Relaxed point defects in Mg3MoO6 (R-3)

Each is one defect in a periodic cell, named by the atoms that it adds and removes. Nearby atoms may have rearranged, and its site needn't be the most stable one. Unless it was free, the lattice is the bulk crystal's, which may come from another functional.

O in place of one Mo atom (Mg24Mo7O49, charge +4), loosely relaxed in r2SCAN:
80
Lattice="0 0 -10.1142 -8.6075 4.9696 -3.3714 8.6075 4.9696 -3.3714" pbc="T T T"
O 0.692 8.831 -15.898
Mo 4.231 7.47 -15.015
Mg -1.376 8.16 -14.687
O 2.58 7.862 -14.305
O -3.737 5.981 -14.148
O -1.007 8.668 -12.851
O 7.247 4.919 -12.418
O -1.506 5.252 -12.361
O 0.896 6.294 -12.435
O 0.54 3.709 -12.255
Mg 4.975 5.439 -12.274
Mg -3.461 5.416 -12.247
Mg 2.074 7.878 -12.219
Mo 4.303 2.565 -11.668
Mg 2.066 4.692 -11.46
O -5.129 6.16 -11.386
Mg -0.76 7.069 -11.438
Mg -1.329 3.537 -11.301
Mg -6.714 5.013 -11.254
O 3.346 6.167 -11.273
O -2.753 7.268 -11.205
O 2.664 2.685 -10.824
O 5.276 3.829 -10.77
O 0.612 8.511 -10.821
O -3.357 3.73 -10.685
Mo -4.277 7.319 -10.105
Mo 4.229 7.35 -10.11
O 1.566 4.773 -9.512
O -0.957 3.676 -9.387
O -7.055 4.841 -9.397
O -0.542 6.637 -9.348
O -3.732 5.944 -8.962
Mg 0.969 8.298 -8.967
Mg 2.375 2.918 -8.907
O 4.91 6.061 -8.912
O 2.779 7.542 -8.846
Mg -3.001 4.095 -8.717
Mg 5.633 4.177 -8.741
Mo -0.006 5.083 -8.557
O 0.867 1.784 -8.385
Mg -1.005 1.979 -8.065
O -2.909 2.145 -8.011
Mg -5.773 5.692 -8.012
Mg -2.251 7.032 -7.971
O 3.766 3.853 -7.854
Mg 3.014 5.704 -7.918
O -4.988 3.809 -7.839
O -0.677 8.781 -7.708
O 0.829 3.064 -7.539
O -1.569 5.11 -7.44
O 6.956 5.084 -7.346
O 1.01 5.704 -7.175
O -0.233 9.611 -6.57
O -0.799 1.473 -6.117
O -2.88 7.122 -6.119
O -5.57 5.854 -5.97
O 3.4 6.144 -6.022
O -3.335 3.654 -5.739
O 2.815 2.587 -5.615
Mg 0.811 2.94 -5.485
O 5.265 3.546 -5.497
Mg -2.096 5.251 -5.54
Mg 6.39 5.108 -5.413
Mg 1.381 6.558 -5.447
Mo -0.131 0.081 -5.064
O -6.631 5.185 -5.089
Mg -4.869 4.362 -4.673
Mg 3.531 4.387 -4.712
O -0.548 6.411 -4.658
Mg -2.169 2.221 -4.629
O -0.885 3.802 -4.566
O 1.552 4.752 -4.459
O 0.835 1.4 -4.081
O 4.933 5.943 -4.054
Mo 0.001 5.02 -3.42
O -4.301 3.628 -2.957
O 3.666 3.849 -2.777
O -2.188 2.243 -2.514
Mg 0.975 1.838 -2.166
O -1.072 1.627 -1.646

O in place of one Mo atom (Mg24Mo7O49, charge -2, atomic moments summing to 1.7 μB), loosely relaxed in r2SCAN:
80
Lattice="0 0 -10.1142 -8.6075 4.9696 -3.3714 8.6075 4.9696 -3.3714" pbc="T T T"
O 0.654 8.414 -15.377
Mg -1.29 8.209 -14.798
O -3.659 5.953 -14.145
O 2.746 7.508 -14.103
Mo 0.027 4.932 -13.457
O -0.939 8.629 -12.85
O 7.088 4.99 -12.459
O 0.693 3.582 -12.303
O -1.49 5.11 -12.258
Mg 5.076 5.438 -12.28
O 0.878 6.199 -12.287
Mg -3.472 5.425 -12.231
Mg 2.162 7.761 -12.22
Mo 0.018 9.906 -11.819
Mg -6.665 4.871 -11.576
Mg 2.15 4.656 -11.37
Mg -1.334 3.364 -11.278
O -5.102 6.155 -11.252
O 3.416 6.196 -11.336
Mg -0.777 6.969 -11.312
O -2.766 7.293 -11.307
O 2.799 2.705 -10.779
O -3.319 3.739 -10.758
O 5.326 3.839 -10.838
O 0.645 8.471 -10.753
Mo -4.288 7.403 -10.147
Mo 4.284 7.398 -10.115
O -6.991 4.747 -9.489
O -0.954 3.741 -9.396
O 1.556 4.79 -9.441
O -0.7 6.596 -9.338
O 2.782 7.462 -9.063
O -3.677 6.04 -8.964
O 4.951 6.024 -8.99
Mg 2.181 2.858 -8.901
Mg 5.665 4.145 -8.889
Mg -2.957 4.141 -8.795
O 0.961 1.465 -8.707
Mg 0.792 8.102 -8.711
Mo -0.02 5.03 -8.321
Mg -0.776 1.883 -8.128
Mg -5.661 5.722 -8.068
O -2.781 2.23 -7.955
Mg 2.945 5.714 -8.016
Mg -2.211 7.132 -7.984
O -4.905 3.842 -7.914
O 3.692 3.845 -7.943
O -1.027 8.855 -7.803
O 7.014 5.142 -7.419
O -1.668 5.171 -7.359
O 0.947 6.414 -7.399
O 0.608 3.792 -7.158
O -5.073 6.256 -6.245
O -0.626 1.482 -6.114
O 3.302 6.095 -6.099
O -2.604 7.273 -6.046
O 2.791 2.635 -5.643
O -3.42 3.684 -5.61
O 5.223 3.673 -5.614
Mg 6.439 5.301 -5.482
Mg 1.393 6.598 -5.474
Mg 0.795 2.892 -5.401
Mg -2.169 5.276 -5.418
Mo 4.282 7.465 -5.069
O -6.918 4.766 -4.832
Mg -2.141 2.118 -4.708
Mg 3.535 4.491 -4.72
Mg -5.06 4.522 -4.621
O -0.9 3.688 -4.452
O 1.529 4.781 -4.487
O -0.634 6.284 -4.477
O 4.989 5.952 -4.088
O 0.998 1.286 -4.049
O 8.061 4.784 -3.398
O -2.863 2.298 -2.862
O 3.699 3.974 -2.786
O -5.003 3.96 -2.692
Mg 1.172 1.553 -1.997
Mo 4.317 2.504 -1.756
O -0.749 1.542 -1.485

O in place of one Mo atom (Mg24Mo7O49, charge -4), loosely relaxed in r2SCAN:
80
Lattice="0 0 -10.1142 -8.6075 4.9696 -3.3714 8.6075 4.9696 -3.3714" pbc="T T T"
Mo 0.012 9.929 -16.827
O 0.698 8.553 -15.714
Mg -1.454 8.226 -14.817
O 2.792 7.434 -14.175
O 4.997 5.921 -14.123
O -3.741 6.009 -14.122
Mo -0.059 5.033 -13.417
O -1.107 8.786 -12.966
O -1.63 5.022 -12.479
O 0.914 6.242 -12.469
O 7.072 5.093 -12.354
O 0.547 3.69 -12.193
Mg -3.497 5.522 -12.193
Mg 5.045 5.473 -12.155
Mg 2.202 7.788 -12.183
Mg -1.389 3.269 -11.401
Mg -6.408 4.68 -11.41
Mg 2.153 4.726 -11.402
O -5.18 6.276 -11.384
O 3.393 6.277 -11.279
O -2.778 7.322 -11.311
Mg -0.833 8.119 -11.035
O 2.631 2.689 -10.771
O -3.336 3.743 -10.768
O 5.168 3.759 -10.807
O 1.023 8.458 -10.621
Mo -4.327 7.369 -10.067
O -6.557 4.656 -9.566
O 8.486 5.027 -9.638
O -0.953 3.717 -9.502
O 1.607 4.83 -9.475
O -0.627 6.524 -9.467
O -3.527 6.027 -9.12
O 4.914 6.025 -9.079
O 0.874 1.264 -8.96
Mg 2.188 2.844 -8.806
Mg -3.069 4.147 -8.834
Mg 5.592 4.213 -8.783
O 2.911 7.627 -8.784
Mg 0.938 7.937 -8.776
Mo -0.022 5.042 -8.497
Mg -0.796 2.073 -8.072
Mg 3.001 5.731 -8.047
Mg -2.183 7.126 -8.018
O -2.767 2.348 -7.944
O 3.714 3.884 -7.927
O -0.853 8.658 -7.852
O -4.853 3.87 -7.805
Mg -6.6 5.194 -7.733
O 0.601 3.53 -7.415
O -1.588 5.193 -7.403
O 0.984 6.274 -7.385
O 6.807 4.832 -7.23
Mo -4.201 2.546 -6.636
O -0.79 1.44 -6.208
O -5.361 6.146 -6.101
O 3.418 6.105 -6.148
O -2.757 7.243 -6.114
O 2.766 2.69 -5.731
O -3.418 3.845 -5.611
Mg -2.064 5.242 -5.458
Mg 0.824 2.988 -5.431
O 5.147 3.605 -5.444
Mg 6.401 5.173 -5.388
Mg 1.347 6.618 -5.439
Mo 4.343 7.403 -5.096
Mg 3.472 4.488 -4.664
O -0.865 3.757 -4.578
Mg -5.086 4.504 -4.611
O 1.493 4.798 -4.556
O -0.653 6.398 -4.57
O -7.078 4.862 -4.496
Mg -1.24 1.68 -4.242
O 0.752 1.647 -3.911
O -2.621 2.245 -2.703
O -4.934 3.947 -2.705
O 3.583 3.96 -2.742
Mg 1.253 1.801 -2.054
Mo 4.212 2.449 -1.748
O -0.644 1.374 -1.122

O in place of one Mo atom (Mg24Mo7O49, charge -6), loosely relaxed in r2SCAN:
80
Lattice="0 0 -10.1142 -8.6075 4.9696 -3.3714 8.6075 4.9696 -3.3714" pbc="T T T"
O 0.844 8.305 -15.298
Mg -1.037 8.369 -15.269
O -3.718 5.866 -14.052
O 3.045 7.553 -13.881
O 3.709 4.019 -12.806
O -0.94 8.66 -12.803
O -5.05 3.995 -12.723
O 0.706 3.67 -12.364
O -1.48 5.163 -12.351
O 0.945 6.259 -12.406
Mg 5.045 5.493 -12.347
Mg -3.472 5.389 -12.152
Mg 2.161 7.84 -12.177
O 6.754 5.09 -11.77
Mo 4.234 2.463 -11.677
Mg -6.666 4.817 -11.633
Mg -0.73 7.07 -11.473
Mg 2.185 4.681 -11.399
Mg -1.29 3.366 -11.291
O 3.461 6.245 -11.295
O -5.08 6.176 -11.195
O -2.728 7.328 -11.212
O 2.539 2.581 -10.826
O -3.2 3.836 -10.785
O 0.696 8.441 -10.786
O 4.896 3.581 -10.42
O -0.521 6.081 -9.811
O -6.969 4.808 -9.472
O 1.72 4.774 -9.472
O -0.906 3.564 -9.32
O 5.009 6.068 -8.997
O 2.871 7.539 -8.985
Mg 2.109 2.897 -8.862
Mg -2.965 4.245 -8.85
O -3.676 6.104 -8.875
Mg 5.777 4.223 -8.817
Mg 0.958 8.166 -8.73
O 0.991 1.431 -8.638
O -0.966 8.289 -8.616
Mo -0.03 5.017 -8.441
Mg -0.824 1.708 -8.224
Mg 2.916 5.747 -8.062
Mg -5.667 5.781 -7.987
O -2.776 2.485 -7.889
O -4.939 3.911 -7.874
O 3.683 3.888 -7.861
Mg -2.396 7.242 -7.798
O 0.926 6.438 -7.542
O 7.019 5.196 -7.4
O -1.61 5.303 -7.388
O 0.784 3.813 -7.265
O -1.318 8.892 -7.235
Mo -4.238 2.5 -6.751
Mo 4.308 2.501 -6.76
O -5.097 6.228 -6.172
O -0.58 1.528 -6.102
O 3.252 6.163 -6.107
O -2.704 7.251 -5.861
O 2.776 2.618 -5.588
O -3.394 3.745 -5.573
O 5.112 3.736 -5.561
Mg 1.31 6.567 -5.597
Mg 0.81 2.96 -5.488
Mg -2.184 5.31 -5.398
Mg 6.675 5.177 -5.295
Mo 0.047 0.026 -5.1
O -6.909 4.792 -4.724
Mg -2.079 2.136 -4.647
Mg -5.076 4.48 -4.579
Mg 3.517 4.532 -4.646
O 1.542 4.806 -4.57
O -0.634 6.283 -4.569
O -0.861 3.709 -4.532
O 5.053 5.954 -4.15
O 0.985 1.278 -3.991
Mo 0.027 4.987 -3.383
O -2.931 2.461 -2.931
Mg 1.094 1.543 -1.857
Mo -4.312 2.496 -1.713
O -0.761 1.619 -1.483

O in place of one Mo atom (Mg24Mo7O49, charge +3, atomic moments summing to 0.9 μB), loosely relaxed in r2SCAN:
80
Lattice="0 0 -10.1142 -8.6075 4.9696 -3.3714 8.6075 4.9696 -3.3714" pbc="T T T"
O -0.241 9.714 -16.49
O 0.632 8.872 -15.73
Mo 4.248 7.453 -15.009
Mg -1.334 8.209 -14.692
O 2.621 7.84 -14.253
O -3.744 5.985 -14.136
O -1.01 8.665 -12.829
O 0.915 6.288 -12.466
O -1.516 5.254 -12.405
O 0.538 3.721 -12.271
O 7.23 5.027 -12.258
Mg 5.045 5.434 -12.26
Mg -3.477 5.414 -12.227
Mg 2.07 7.89 -12.223
Mo 4.304 2.546 -11.676
Mg 2.089 4.681 -11.478
Mg -0.775 7.061 -11.493
O -5.137 6.174 -11.389
Mg -1.338 3.554 -11.301
O 3.374 6.15 -11.26
Mg -6.728 5.042 -11.23
O -2.767 7.26 -11.207
O 2.643 2.657 -10.856
O 0.618 8.485 -10.815
O -3.338 3.749 -10.692
O 5.259 3.798 -10.745
Mo -4.28 7.335 -10.079
Mo 4.232 7.354 -10.115
O -0.546 6.395 -9.595
O 1.63 4.716 -9.516
O -0.946 3.596 -9.382
O -7.048 4.845 -9.371
O -3.713 5.955 -8.956
Mg 2.411 2.903 -8.92
O 4.916 6.068 -8.901
O 2.789 7.559 -8.859
Mg 0.951 8.316 -8.927
Mg -2.976 4.109 -8.717
Mg 5.619 4.176 -8.728
Mo 0.021 5.027 -8.607
Mo 8.48 5.035 -8.388
O 0.881 1.851 -8.319
O -0.815 8.555 -8.102
Mg -1.006 1.95 -8.037
O -2.909 2.181 -7.995
Mg -5.77 5.692 -8
Mg -2.198 7.071 -7.988
Mg 3.004 5.715 -7.929
O -4.985 3.811 -7.843
O 3.761 3.858 -7.848
O 0.83 3.139 -7.501
O -1.541 5.133 -7.465
O 6.947 5.075 -7.335
O 0.995 5.86 -7.274
O -0.78 1.472 -6.084
O -2.911 7.12 -6.145
O -5.549 5.842 -5.964
O 3.388 6.163 -6.025
O -3.323 3.659 -5.733
O 2.787 2.559 -5.604
Mg -2.082 5.249 -5.571
Mg 0.797 2.918 -5.471
O 5.178 3.582 -5.52
Mg 1.345 6.616 -5.493
Mg 6.497 5.009 -5.361
O -6.619 5.189 -5.08
Mg -4.854 4.353 -4.661
Mg 3.502 4.411 -4.707
O -0.571 6.414 -4.666
Mg -2.181 2.226 -4.624
O -0.881 3.797 -4.582
O 1.531 4.772 -4.518
O 0.826 1.386 -4.035
O 4.952 5.939 -4.044
Mo -0.003 5.024 -3.439
O -4.308 3.635 -2.941
O 3.655 3.864 -2.768
O -2.2 2.251 -2.519
Mg 0.963 1.835 -2.113
O -1.085 1.636 -1.656

O in place of one Mo atom (Mg24Mo7O49, charge +1, atomic moments summing to 0.9 μB), loosely relaxed in r2SCAN:
80
Lattice="0 0 -10.1142 -8.6075 4.9696 -3.3714 8.6075 4.9696 -3.3714" pbc="T T T"
O 0.564 8.625 -15.836
Mo 4.254 7.474 -15.015
Mg -1.4 8.272 -14.783
O 2.617 7.812 -14.244
O -0.989 8.674 -12.859
O 0.928 6.244 -12.404
O 0.592 3.637 -12.302
O -1.486 5.211 -12.32
Mg -3.45 5.433 -12.305
Mg 5.025 5.451 -12.193
Mg 2.081 7.866 -12.196
O 6.961 5.125 -12.085
Mg 2.161 4.649 -11.481
Mg -0.767 7.03 -11.467
O -5.144 6.13 -11.392
Mg -1.293 3.501 -11.309
Mg -6.785 4.952 -11.336
O 3.348 6.226 -11.251
O -2.765 7.288 -11.253
O 2.661 2.658 -10.884
O 0.605 8.464 -10.808
O -3.34 3.74 -10.686
O 5.164 3.78 -10.734
Mo -4.279 7.322 -10.134
Mo 4.199 7.413 -10.061
O 1.557 4.736 -9.533
O -0.973 3.626 -9.379
O -7.072 4.82 -9.438
O -0.598 6.498 -9.45
Mg 2.398 2.878 -8.982
O -3.687 5.96 -9.01
O 4.926 6.091 -8.879
O 2.732 7.466 -8.876
Mg 0.967 8.365 -8.901
Mg 5.603 4.175 -8.846
Mg -2.992 4.125 -8.706
Mo -0.009 5.033 -8.574
O 0.859 1.834 -8.365
Mo 8.465 5.013 -8.399
Mg -5.769 5.715 -8.063
Mg -1.047 1.889 -8.047
O -2.932 2.295 -7.91
O 3.754 3.845 -7.89
Mg 3.019 5.698 -7.91
Mg -2.214 7.049 -7.936
O -5.034 3.867 -7.813
O -0.706 8.587 -7.767
O 0.825 3.105 -7.521
O -1.582 5.122 -7.416
O 6.966 5.041 -7.314
O 0.989 5.747 -7.212
O -0.156 9.401 -6.706
O -5.1 6.357 -6.332
O -0.781 1.5 -6.042
O 3.378 6.133 -6.013
O -2.614 7.299 -6.044
O 2.806 2.592 -5.672
O -3.425 3.73 -5.662
Mg 0.784 2.895 -5.474
O 5.244 3.545 -5.502
Mg -2.125 5.304 -5.481
Mg 1.343 6.616 -5.477
Mg 6.468 5.028 -5.317
O -6.848 4.96 -4.804
Mg 3.537 4.425 -4.706
Mg -5.022 4.522 -4.664
Mg -2.199 2.247 -4.63
O -0.907 3.801 -4.568
O 1.54 4.742 -4.518
O -0.551 6.403 -4.541
O 0.91 1.334 -4.058
O -3.708 5.983 -4.068
O 4.976 5.97 -4.064
Mo 0.038 4.986 -3.414
O -4.378 3.652 -2.947
O 3.682 4.054 -2.757
O -2.246 2.248 -2.556
Mg 1.253 1.7 -2.09
Mo 4.293 2.506 -1.767
O -1.11 1.639 -1.718

O in place of one Mo atom (Mg24Mo7O49, charge +5, atomic moments summing to 0.8 μB), loosely relaxed in r2SCAN:
80
Lattice="0 0 -10.1142 -8.6075 4.9696 -3.3714 8.6075 4.9696 -3.3714" pbc="T T T"
O 0.693 8.836 -15.894
Mo 4.134 7.47 -15
Mg -1.336 8.2 -14.631
O 2.535 7.905 -14.284
O -3.744 5.966 -14.137
O -1.014 8.696 -12.794
O 0.866 6.325 -12.457
O 7.26 4.917 -12.435
O 0.539 3.727 -12.256
O -1.503 5.287 -12.347
Mg 4.956 5.441 -12.311
Mg -3.457 5.409 -12.239
Mg 2.03 7.903 -12.199
Mo 4.343 2.553 -11.669
Mg 2.087 4.683 -11.476
O -5.141 6.145 -11.398
Mg -0.781 7.088 -11.42
O 3.32 6.179 -11.317
Mg -1.237 3.662 -11.249
Mg -6.767 5.062 -11.232
O -2.773 7.276 -11.199
O 2.668 2.686 -10.85
O 5.308 3.81 -10.779
O 0.576 8.533 -10.784
O -3.305 3.672 -10.741
Mo -4.307 7.309 -10.121
Mo 4.192 7.341 -10.143
O 1.538 4.763 -9.541
O -0.968 3.65 -9.359
O -7.074 4.868 -9.365
O -0.557 6.62 -9.347
O -3.748 5.908 -9
Mg 2.364 2.919 -8.928
O 4.875 6.044 -8.944
O 2.77 7.528 -8.858
Mg 0.969 8.301 -8.937
Mg -3 4.067 -8.736
Mg 5.623 4.187 -8.73
Mo -0.002 5.068 -8.547
O 0.855 1.807 -8.38
Mg -1.015 1.98 -8.051
O -2.925 2.124 -8.02
Mg -5.744 5.687 -8.017
Mg -2.279 6.979 -8.006
O -5.008 3.802 -7.86
O 3.744 3.845 -7.851
Mg 3.011 5.7 -7.924
O -0.673 8.775 -7.682
O 0.829 3.078 -7.535
O -1.575 5.104 -7.442
O 6.903 5.177 -7.329
O 1.01 5.718 -7.189
O -0.227 9.602 -6.573
O -2.943 7.087 -6.162
O -0.787 1.483 -6.109
O -5.561 5.832 -5.967
O 3.353 6.151 -6.008
O -3.352 3.647 -5.775
O 2.803 2.575 -5.601
Mg 0.792 2.941 -5.482
O 5.247 3.511 -5.489
Mg -2.114 5.234 -5.548
Mg 1.323 6.572 -5.469
Mg 6.404 5.028 -5.401
O -6.61 5.161 -5.072
Mo -0.125 0.115 -5.008
Mg -2.204 2.222 -4.785
Mg -4.858 4.33 -4.66
Mg 3.509 4.354 -4.709
O -0.584 6.414 -4.677
O -0.937 3.789 -4.52
O 1.519 4.756 -4.475
O 4.972 5.956 -4.122
O 0.815 1.422 -4.024
Mo -0.008 5.048 -3.427
O -4.208 3.544 -2.972
O 3.653 3.868 -2.764
O -1.849 2.231 -2.407
Mg 1.239 1.931 -2.148
O -0.945 1.574 -1.633

O in place of one Mo atom (Mg24Mo7O49, charge -1, atomic moments summing to 0.8 μB), loosely relaxed in r2SCAN:
80
Lattice="0 0 -10.1142 -8.6075 4.9696 -3.3714 8.6075 4.9696 -3.3714" pbc="T T T"
O 0.588 8.457 -15.463
Mg -1.317 8.218 -14.792
O 2.687 7.591 -14.15
O -3.646 5.969 -14.141
Mo 0.013 4.95 -13.462
O -0.937 8.626 -12.836
O 7.103 5.025 -12.479
O 0.647 3.577 -12.297
O -1.501 5.119 -12.276
Mg 5.062 5.435 -12.269
O 0.881 6.199 -12.287
Mg -3.482 5.435 -12.224
Mg 2.164 7.764 -12.23
Mo 0.011 9.911 -11.809
Mg -6.607 4.763 -11.524
Mg 2.133 4.655 -11.384
Mg -1.348 3.338 -11.321
O 3.407 6.201 -11.323
Mg -0.776 6.966 -11.311
O -2.77 7.292 -11.298
O -5.122 6.175 -11.246
O 2.783 2.694 -10.778
O -3.339 3.734 -10.754
O 5.321 3.839 -10.841
O 0.652 8.491 -10.728
Mo -4.287 7.409 -10.135
Mo 4.284 7.411 -10.126
O -7 4.762 -9.477
O 1.57 4.782 -9.453
O -0.95 3.73 -9.428
O -0.683 6.579 -9.34
O -3.674 6.038 -8.962
O 4.934 6.037 -8.99
O 2.789 7.528 -9.022
Mg 2.216 2.856 -8.888
Mg 5.656 4.152 -8.885
Mg -2.958 4.141 -8.809
O 0.986 1.39 -8.75
Mg 0.791 8.047 -8.706
Mo -0.007 5.003 -8.344
Mg -0.774 1.915 -8.119
Mg -5.663 5.732 -8.069
O -2.781 2.231 -7.951
Mg 2.954 5.731 -8.02
Mg -2.204 7.116 -7.992
O -4.905 3.847 -7.919
O 3.704 3.858 -7.931
O -0.988 8.841 -7.793
O -1.638 5.149 -7.363
O 7.006 5.161 -7.419
O 0.965 6.351 -7.389
O 0.623 3.675 -7.242
O -5.103 6.204 -6.211
O -0.619 1.478 -6.12
O 3.319 6.11 -6.101
O -2.626 7.26 -6.065
O 2.798 2.649 -5.628
O -3.399 3.688 -5.627
O 5.23 3.671 -5.6
Mg 6.431 5.307 -5.484
Mg 1.373 6.624 -5.464
Mg 0.796 2.904 -5.405
Mg -2.15 5.277 -5.427
Mo 4.281 7.465 -5.075
O -6.932 4.794 -4.758
Mg -2.142 2.136 -4.709
Mg 3.524 4.495 -4.714
Mg -5.015 4.517 -4.633
O -0.901 3.708 -4.473
O 1.521 4.783 -4.483
O -0.627 6.313 -4.481
O 4.944 5.968 -4.068
O 0.991 1.294 -4.028
O 8.09 4.771 -3.39
O -2.821 2.306 -2.828
O 3.685 3.958 -2.782
O -4.982 3.964 -2.72
Mg 1.171 1.608 -2.006
Mo 4.312 2.493 -1.759
O -0.732 1.486 -1.402

O in place of one Mo atom (Mg24Mo7O49, charge -3, atomic moments summing to 0.9 μB), loosely relaxed in r2SCAN:
80
Lattice="0 0 -10.1142 -8.6075 4.9696 -3.3714 8.6075 4.9696 -3.3714" pbc="T T T"
Mo 0.002 9.935 -16.839
O 0.664 8.549 -15.706
Mg -1.455 8.215 -14.849
O 2.765 7.543 -14.167
O 4.963 5.938 -14.118
O -3.733 6.003 -14.122
Mo -0.068 5.03 -13.417
O -1.017 8.814 -12.975
O -1.635 5.003 -12.485
O 0.893 6.235 -12.456
O 7.059 5.1 -12.38
O 0.549 3.686 -12.194
Mg -3.489 5.538 -12.191
Mg 5.044 5.466 -12.157
Mg 2.18 7.747 -12.162
Mg -1.378 3.28 -11.386
Mg -6.409 4.641 -11.442
Mg 2.147 4.709 -11.387
O -5.182 6.237 -11.334
O 3.387 6.266 -11.27
O -2.766 7.339 -11.331
Mg -0.846 8.099 -10.987
O 2.649 2.691 -10.751
O -3.337 3.744 -10.765
O 5.205 3.753 -10.794
O 1.018 8.467 -10.629
Mo -4.312 7.387 -10.057
O 8.453 4.995 -9.91
O -0.956 3.715 -9.487
O -6.683 4.717 -9.524
O 1.609 4.824 -9.458
O -0.617 6.525 -9.459
O -3.508 6.033 -9.13
O 4.921 6.046 -9.077
O 0.879 1.254 -8.96
Mg 2.186 2.832 -8.788
Mg -3.046 4.151 -8.829
Mg 5.585 4.223 -8.783
O 2.905 7.629 -8.8
Mg 0.937 7.935 -8.776
Mo -0.014 5.045 -8.48
Mg -0.796 2.093 -8.096
Mg 2.996 5.734 -8.027
Mg -2.174 7.123 -8.008
O -2.766 2.348 -7.929
O -4.89 3.87 -7.901
O 3.721 3.88 -7.925
O -0.847 8.657 -7.859
Mg -6.551 5.192 -7.621
O 0.593 3.511 -7.399
O -1.581 5.196 -7.397
O 0.99 6.267 -7.371
O 6.81 4.839 -7.238
Mo -4.217 2.532 -6.655
O -0.762 1.312 -6.237
O -5.364 6.146 -6.087
O 3.407 6.115 -6.12
O -2.76 7.243 -6.112
O 2.787 2.691 -5.712
O -3.456 3.875 -5.677
Mg -2.07 5.23 -5.455
Mg 0.859 3.019 -5.41
O 5.161 3.61 -5.441
Mg 6.396 5.179 -5.388
Mg 1.353 6.631 -5.423
Mo 4.357 7.418 -5.105
O -0.867 3.728 -4.594
Mg -5.088 4.51 -4.617
Mg 3.479 4.495 -4.647
O -0.661 6.387 -4.559
O 1.495 4.805 -4.539
O -7.083 4.857 -4.499
Mg -1.219 1.681 -4.231
O 0.766 1.64 -3.922
O -2.628 2.248 -2.706
O -4.925 3.945 -2.721
O 3.593 3.961 -2.724
Mg 1.256 1.812 -2.05
Mo 4.22 2.451 -1.729
O -0.649 1.381 -1.128

O in place of one Mo atom (Mg24Mo7O49, charge -5, atomic moments summing to 0.8 μB), loosely relaxed in r2SCAN:
80
Lattice="0 0 -10.1142 -8.6075 4.9696 -3.3714 8.6075 4.9696 -3.3714" pbc="T T T"
O 0.828 8.319 -15.389
Mg -1.055 8.375 -15.169
Mo -4.361 7.416 -15.044
O -3.678 5.872 -14.063
O 2.979 7.568 -13.938
Mo 0.012 4.982 -13.492
O -4.99 3.983 -12.767
O -0.919 8.646 -12.814
O 0.668 3.635 -12.365
O 0.946 6.238 -12.386
O -1.482 5.157 -12.331
Mg 5.042 5.433 -12.344
Mg -3.473 5.383 -12.156
Mg 2.173 7.819 -12.173
Mg -6.649 4.814 -11.701
O 6.751 5.11 -11.716
Mg -0.73 7.07 -11.462
Mg 2.172 4.67 -11.416
Mg -1.331 3.334 -11.317
O 3.479 6.234 -11.31
O -5.096 6.18 -11.218
O -2.739 7.332 -11.217
O 2.549 2.603 -10.824
O -3.23 3.822 -10.774
O 0.703 8.449 -10.77
O 4.927 3.546 -10.423
O -0.568 6.156 -9.754
O -6.975 4.801 -9.495
O 1.694 4.792 -9.489
O -0.905 3.591 -9.365
O 4.981 6.057 -9.004
O 2.879 7.581 -8.995
Mg 2.096 2.914 -8.872
Mg -2.954 4.265 -8.857
O -3.691 6.113 -8.879
Mg 5.798 4.234 -8.829
O 0.977 1.428 -8.699
Mg 0.969 8.152 -8.709
Mo -8.536 4.994 -8.479
O -0.946 8.398 -8.54
Mo -0.031 5.021 -8.45
Mg -0.825 1.737 -8.21
Mg 2.929 5.769 -8.092
Mg -5.635 5.792 -7.968
O -2.745 2.519 -7.865
O -4.931 3.903 -7.891
O 3.652 3.888 -7.865
Mg -2.377 7.248 -7.848
O 0.946 6.422 -7.539
O 7.018 5.195 -7.424
O -1.612 5.305 -7.394
O 0.747 3.783 -7.277
O -1.33 8.999 -7.208
Mo -4.222 2.503 -6.772
Mo 4.295 2.504 -6.783
O -0.563 1.528 -6.09
O -5.125 6.125 -6.097
O 3.28 6.171 -6.13
O -2.722 7.27 -5.919
O 2.778 2.622 -5.576
O -3.37 3.719 -5.555
O 5.118 3.742 -5.587
Mg 1.327 6.56 -5.599
Mg 0.814 2.968 -5.482
Mg 6.599 5.223 -5.366
Mg -2.18 5.315 -5.424
Mo 4.285 7.456 -5.08
Mg -2.102 2.145 -4.655
Mg -5.057 4.487 -4.621
Mg 3.511 4.5 -4.648
O -6.928 4.778 -4.59
O 1.54 4.819 -4.561
O -0.86 3.715 -4.527
O -0.653 6.301 -4.543
O 5.009 5.949 -4.117
O 1 1.256 -3.966
O -2.829 2.392 -2.844
O 3.697 3.973 -2.699
Mg 1.139 1.536 -1.836
O -0.735 1.554 -1.403
